Relaxed structures from a DFT study of the Σ3 (77-5)/(-1 -1 11)[1-10] asymmetric tilt grain boundary in rock-salt MgO

They can include metastable forms and reference structures, such as a clean host or a free molecule. Learned potentials proposed many of the starting structures, and made any amorphous part.

One form of the boundary (81 Mg and 81 O atoms), relaxed in r2SCAN:
162
Lattice="2.9725 0 0 1.4863 16.4834 0 -1.4863 2.4294 32.2954" pbc="T T T"
O 1.486 0 0
Mg 1.486 6.965 0.198
O 1.486 13.942 0.402
Mg 2.973 4.406 0.562
O 2.973 11.391 0.743
Mg 1.486 1.867 0.936
O 1.486 8.846 1.126
Mg 1.486 15.807 1.334
O 2.973 6.311 1.547
Mg 2.973 13.267 1.748
O 1.486 3.749 1.87
Mg 1.486 10.766 2.06
O 0 1.189 2.254
Mg 2.973 8.181 2.437
O 2.973 15.144 2.703
Mg 1.486 5.578 2.865
O 1.486 12.59 3.042
Mg 2.973 3.116 3.213
O 2.973 10.032 3.348
Mg 1.486 0.521 3.569
O 1.486 7.612 3.87
Mg 1.486 14.402 4.029
O 2.973 4.952 4.144
O 1.486 2.36 4.454
Mg 2.973 11.923 4.53
Mg 1.486 9.519 4.556
O 1.486 16.425 5.023
Mg 2.973 6.685 5.076
O 2.973 13.781 5.347
Mg 0 1.868 5.643
O 1.486 11.117 5.589
Mg 1.486 4.353 5.885
O 1.486 6.332 6.314
Mg 2.973 15.524 6.251
O 0 3.4 6.736
Mg 1.486 13.15 6.983
Mg 1.486 7.761 7.533
O 2.973 9.02 7.459
O 1.486 15.158 7.496
Mg 1.486 10.611 7.55
O 2.973 12.061 7.859
O 1.486 1.402 8.68
Mg 0 3.037 8.674
Mg 1.486 16.627 8.693
O 1.486 4.39 9.215
Mg 2.973 5.741 9.409
O 1.486 7.283 9.433
Mg 2.973 8.878 9.689
O 1.486 10.279 9.777
Mg 2.973 11.865 9.877
O 1.486 13.242 10.348
Mg 2.973 14.587 10.546
O 1.486 16.121 10.598
Mg 1.486 1.204 10.857
O 0 2.595 11.051
Mg 1.486 4.059 11.22
O 0 5.591 11.435
Mg 1.486 7.056 11.603
O 2.973 8.531 11.73
Mg 1.486 10.045 11.925
O 2.973 11.457 12.165
Mg 1.486 12.903 12.359
O 2.973 14.427 12.583
Mg 1.486 15.877 12.761
O 2.973 17.346 12.92
Mg 0 2.352 13.125
O 1.486 3.827 13.308
Mg 0 5.31 13.493
O 1.486 6.794 13.675
Mg 2.973 8.27 13.86
O 1.486 9.721 14.048
Mg 2.973 11.189 14.244
O 1.486 12.665 14.45
Mg 2.973 14.134 14.642
O 1.486 15.621 14.837
Mg 2.973 17.089 15.018
O 0 2.082 15.195
Mg 1.486 3.566 15.385
O 0 5.042 15.571
Mg 1.486 6.522 15.765
O 0 7.99 15.956
Mg 1.486 9.456 16.148
O 2.973 10.923 16.339
Mg 1.486 12.39 16.531
O 2.973 13.871 16.725
Mg 1.486 15.346 16.91
O 2.973 16.831 17.1
Mg 0 1.823 17.277
O 1.486 3.292 17.458
Mg 0 4.779 17.654
O 1.486 6.248 17.845
Mg 0 7.724 18.051
O 1.486 9.192 18.247
Mg 0 10.643 18.435
O 1.486 12.119 18.62
Mg 2.973 13.603 18.803
O 1.486 15.086 18.987
Mg 2.973 16.56 19.17
O 0 1.567 19.376
Mg 1.486 3.036 19.535
O 0 4.486 19.712
Mg 1.486 6.009 19.936
O 0 7.456 20.131
Mg 1.486 8.868 20.371
O 0 10.381 20.565
Mg 1.486 11.857 20.693
O 2.973 13.322 20.861
Mg 1.486 14.854 21.076
O 2.973 16.317 21.245
Mg 1.486 17.709 21.438
O 1.486 2.792 21.697
Mg 0 4.326 21.749
O 1.486 5.671 21.947
Mg 0 7.047 22.419
O 1.486 8.634 22.518
Mg 0 10.035 22.607
O 1.486 11.63 22.862
Mg 0 13.171 22.887
O 1.486 14.522 23.08
Mg 1.486 2.286 23.603
Mg 2.973 15.876 23.622
O 1.486 17.511 23.615
O 0 6.851 24.436
Mg 1.486 8.302 24.745
O 1.486 3.755 24.799
O 0 9.893 24.837
Mg 1.486 11.152 24.763
Mg 1.486 5.763 25.312
O 2.973 15.513 25.559
Mg 0 3.389 26.044
O 1.486 12.581 25.981
Mg 1.486 14.56 26.41
O 1.486 7.796 26.706
Mg 2.973 17.045 26.652
O 0 5.132 26.948
Mg 0 12.228 27.219
O 1.486 2.488 27.272
Mg 1.486 9.394 27.739
Mg 0 6.99 27.765
O 1.486 16.553 27.842
O 0 13.961 28.152
Mg 1.486 4.511 28.266
O 1.486 11.3 28.425
Mg 1.486 18.391 28.726
O 0 8.881 28.947
Mg 0 15.796 29.083
O 1.486 6.322 29.253
Mg 1.486 13.335 29.43
O 0 3.769 29.592
Mg 0 10.731 29.859
O 2.973 17.724 30.042
Mg 1.486 8.146 30.235
O 1.486 15.164 30.426
Mg 0 5.646 30.547
O 0 12.602 30.748
Mg 1.486 3.105 30.962
O 1.486 10.067 31.17
Mg 1.486 17.045 31.36
O 0 7.522 31.552
Mg 0 14.507 31.733
O 1.486 4.97 31.893
Mg 1.486 11.948 32.097

One form of the boundary (78 Mg and 78 O atoms), relaxed in r2SCAN:
156
Lattice="2.9725 0 0 1.4863 16.4834 0 -1.4863 4.5352 31.2572" pbc="T T T"
Mg 0.743 8.242 0
O 3.716 15.208 0.182
Mg 2.229 5.71 0.426
O 2.229 12.678 0.559
Mg 0.743 3.158 0.821
O 3.716 10.113 0.913
Mg 2.229 0.646 1.12
O 2.229 7.56 1.34
Mg 2.229 14.545 1.478
O 0.743 5.019 1.749
Mg 3.716 11.946 1.828
O 2.229 2.477 2.105
Mg 2.229 9.422 2.278
O 2.229 16.405 2.418
Mg 0.743 6.885 2.695
O 3.716 13.99 2.89
Mg 2.229 4.326 3.116
O 2.229 11.328 3.14
Mg 0.743 1.815 3.538
O 0.743 8.754 3.575
Mg 3.716 15.894 3.631
O 2.229 6.21 4.061
Mg 2.229 13.084 4.092
O 0.743 3.656 4.428
O 2.229 1.035 4.649
Mg 0.743 10.733 4.567
Mg 2.229 8.098 4.922
O 3.716 12.684 5.293
Mg 0.743 5.459 5.399
O 2.229 9.94 5.737
Mg 2.229 2.912 5.865
O 0.743 7.528 6.378
O 2.229 15.349 6.473
Mg 3.716 14.07 6.569
Mg 3.716 16.944 6.631
O 2.229 4.819 6.726
O 0.743 1.931 6.919
Mg 0.743 9.563 6.947
Mg 2.229 6.63 7.586
Mg 0.743 4.263 8.383
O 0.743 10.789 8.353
Mg 2.229 12.047 8.497
O 0.743 13.626 8.487
Mg 2.229 15.183 8.748
O 0.743 6.246 8.845
O 3.716 16.596 8.814
Mg 0.743 1.667 8.961
O 2.229 3.145 9.208
Mg 0.743 7.628 10.124
O 2.229 8.88 10.238
Mg 0.743 10.394 10.292
O 2.229 11.922 10.536
Mg 0.743 13.396 10.679
O 2.229 14.878 10.791
Mg 3.716 16.422 10.978
O 2.229 17.86 11.132
Mg 2.229 2.935 11.249
O 0.743 4.313 11.737
Mg 2.229 5.637 11.987
O 0.743 7.15 12.049
Mg 2.229 8.694 12.302
O 0.743 10.15 12.427
Mg 2.229 11.652 12.581
O 0.743 13.138 12.75
Mg 2.229 14.638 12.912
O 0.743 16.098 13.076
Mg 2.229 17.605 13.265
O 2.229 2.534 13.541
Mg 0.743 3.959 13.764
O 2.229 5.481 14.008
Mg 0.743 6.915 14.194
O 2.229 8.411 14.333
Mg 0.743 9.905 14.513
O 2.229 11.383 14.671
Mg 0.743 12.88 14.824
O 2.229 14.343 14.997
Mg 0.743 15.846 15.182
O 2.229 17.285 15.4
Mg -0.743 2.268 15.629
O 0.743 3.734 15.858
Mg 2.229 5.172 16.075
O 0.743 6.676 16.261
Mg 2.229 8.139 16.434
O 0.743 9.636 16.586
Mg 2.229 11.114 16.744
O 0.743 12.608 16.924
Mg 2.229 14.104 17.063
O 0.743 15.538 17.249
Mg 2.229 17.06 17.493
O 0.743 18.484 17.716
Mg 0.743 3.414 17.992
O 2.229 4.92 18.181
Mg 0.743 6.381 18.345
O 2.229 7.88 18.507
Mg 0.743 9.367 18.676
O 2.229 10.868 18.83
Mg 0.743 12.325 18.955
O 2.229 13.868 19.209
Mg 0.743 15.382 19.27
O 2.229 16.706 19.52
Mg 0.743 18.083 20.008
O 0.743 3.159 20.125
Mg -0.743 4.596 20.279
O 0.743 6.14 20.467
Mg 2.229 7.623 20.578
O 0.743 9.096 20.721
Mg 2.229 10.625 20.965
O 0.743 12.139 21.019
Mg 2.229 13.39 21.133
O 0.743 17.874 22.049
Mg 2.229 19.352 22.296
O -0.743 4.422 22.443
O 2.229 14.772 22.412
Mg 0.743 5.836 22.509
O 2.229 7.393 22.77
Mg 0.743 8.972 22.76
O 2.229 10.23 22.904
Mg 2.229 16.756 22.874
Mg 0.743 14.389 23.671
Mg 2.229 11.456 24.311
O 2.229 19.087 24.338
O 0.743 16.199 24.531
Mg -0.743 4.075 24.626
Mg -0.743 6.949 24.688
O 0.743 5.669 24.784
O 2.229 13.49 24.879
Mg 0.743 18.107 25.392
O 0.743 11.079 25.521
Mg 2.229 15.56 25.858
O -0.743 8.335 25.964
Mg 0.743 12.921 26.335
O 0.743 19.984 26.608
Mg 2.229 10.286 26.69
O 2.229 17.363 26.829
Mg 0.743 7.934 27.165
O 0.743 14.808 27.196
Mg -0.743 5.124 27.626
O 2.229 12.265 27.682
Mg 2.229 19.204 27.719
O 0.743 9.691 28.117
Mg 0.743 16.693 28.141
O -0.743 7.029 28.367
Mg 2.229 14.134 28.562
O 0.743 4.613 28.84
Mg 0.743 11.597 28.979
O 0.743 18.542 29.152
Mg -0.743 9.073 29.43
O 2.229 16 29.508
Mg 0.743 6.474 29.779
O 0.743 13.459 29.917
Mg 0.743 20.372 30.137
O -0.743 10.906 30.344
Mg 2.229 17.861 30.436
O 0.743 8.34 30.698
Mg 0.743 15.309 30.831
O -0.743 5.81 31.075

One form of the boundary (77 Mg and 77 O atoms), relaxed in r2SCAN:
154
Lattice="2.9725 0 0 1.4863 16.4834 0 -1.4863 1.7438 30.8268" pbc="T T T"
O 2.229 8.242 0
Mg 2.229 15.215 0.216
O 0.743 5.669 0.317
Mg 3.716 12.68 0.615
O 2.229 3.125 0.701
Mg 2.229 10.134 0.98
O 0.743 0.6 1.138
Mg 0.743 7.554 1.289
O 3.716 14.545 1.569
Mg 2.229 5.012 1.665
O 2.229 12.007 1.983
Mg 0.743 2.475 2.054
O 0.743 9.494 2.293
Mg 3.716 16.423 2.484
O 2.229 6.89 2.559
O 0.743 4.322 2.947
Mg 2.229 13.882 2.906
Mg 3.716 11.337 3.268
O 2.229 1.808 3.427
Mg 2.229 8.69 3.57
O 2.229 15.748 3.824
Mg 0.743 6.313 3.946
Mg 2.229 3.7 4.279
O 3.716 13.169 4.259
Mg 0.743 1.132 4.774
O 0.743 8.143 4.764
O 2.229 10.679 4.772
O 2.229 5.503 5.123
Mg 3.716 15.145 5.183
Mg 2.229 12.554 5.579
O 0.743 3.134 5.734
Mg 0.743 9.75 5.733
O 2.229 0.503 6.087
Mg 0.743 5.164 6.307
O 2.229 14.366 6.439
Mg 2.229 2.29 6.949
O 0.743 11.963 7.231
O 0.743 6.417 7.708
Mg 2.229 7.67 7.7
O 0.743 9.302 7.709
Mg 3.716 13.922 7.671
Mg 2.229 16.447 7.796
Mg 2.229 10.781 8.038
O 0.743 1.957 8.224
O 3.716 15.513 8.677
Mg 0.743 3.323 9.499
O 2.229 4.58 9.635
Mg 0.743 6.08 9.635
O 2.229 7.639 9.862
Mg 0.743 9.051 10.001
O 2.229 10.617 10.056
Mg 0.743 12.088 10.535
O 2.229 13.447 10.583
Mg 3.716 15.068 10.586
O 2.229 16.426 11.163
Mg 2.229 1.278 11.348
O 0.743 2.82 11.422
Mg 2.229 4.376 11.671
O 0.743 5.856 11.8
Mg 2.229 7.324 11.943
O 0.743 8.833 12.115
Mg 2.229 10.264 12.373
O 0.743 11.71 12.528
Mg 2.229 13.264 12.717
O 0.743 14.636 12.985
Mg 2.229 16.092 13.148
O 2.229 1.143 13.381
Mg 0.743 2.592 13.544
O 2.229 4.104 13.696
Mg 0.743 5.587 13.893
O 2.229 7.07 14.061
Mg 0.743 8.517 14.265
O 2.229 9.982 14.451
Mg 0.743 11.465 14.647
O 2.229 12.898 14.855
Mg 0.743 14.393 15.034
O 2.229 15.858 15.231
Mg -0.743 0.872 15.413
O 0.743 2.369 15.596
Mg 2.229 3.834 15.793
O 0.743 5.329 15.972
Mg 2.229 6.762 16.18
O 0.743 8.245 16.376
Mg 2.229 9.71 16.562
O 0.743 11.157 16.766
Mg 2.229 12.64 16.934
O 0.743 14.123 17.131
Mg 2.229 15.636 17.283
O 0.743 17.084 17.446
Mg 0.743 2.135 17.679
O 2.229 3.591 17.842
Mg 0.743 4.963 18.11
O 2.229 6.517 18.299
Mg 0.743 7.964 18.454
O 2.229 9.394 18.712
Mg 0.743 10.903 18.884
O 2.229 12.371 19.027
Mg 0.743 13.852 19.156
O 2.229 15.408 19.404
Mg 0.743 16.949 19.479
O 0.743 1.801 19.664
Mg -0.743 3.16 20.241
O 0.743 4.78 20.244
Mg 2.229 6.139 20.292
O 0.743 7.611 20.771
Mg 2.229 9.177 20.826
O 0.743 10.588 20.965
Mg 2.229 12.147 21.192
O 0.743 13.648 21.191
Mg 2.229 14.904 21.328
O -0.743 2.714 22.15
O 2.229 16.271 22.602
Mg 0.743 7.447 22.788
Mg 0.743 1.78 23.031
O 2.229 8.925 23.118
Mg 0.743 10.557 23.127
O 2.229 11.81 23.119
Mg -0.743 4.305 23.156
O 2.229 6.264 23.596
Mg 0.743 15.937 23.878
O 0.743 3.861 24.388
Mg 2.229 13.063 24.519
O 0.743 17.724 24.74
Mg 2.229 8.477 25.094
O 2.229 15.094 25.093
Mg 0.743 5.673 25.247
Mg -0.743 3.082 25.643
O 0.743 12.724 25.704
O 0.743 7.548 26.055
O 2.229 10.085 26.063
Mg 2.229 17.095 26.053
Mg 0.743 14.527 26.548
O -0.743 5.058 26.568
Mg 2.229 11.914 26.881
O 0.743 2.479 27.003
Mg 0.743 9.537 27.257
O 0.743 16.42 27.4
Mg -0.743 6.891 27.559
Mg 0.743 4.345 27.921
O 2.229 13.905 27.879
Mg -0.743 1.804 28.343
O 0.743 11.338 28.268
O 2.229 8.734 28.534
O 0.743 6.22 28.844
Mg 2.229 15.753 28.773
Mg 0.743 13.215 29.161
O -0.743 3.682 29.258
Mg 2.229 10.673 29.538
O 2.229 17.627 29.689
Mg 0.743 8.093 29.847
O 0.743 15.102 30.126
Mg -0.743 5.548 30.211
O 2.229 12.558 30.51
Mg 0.743 3.013 30.611
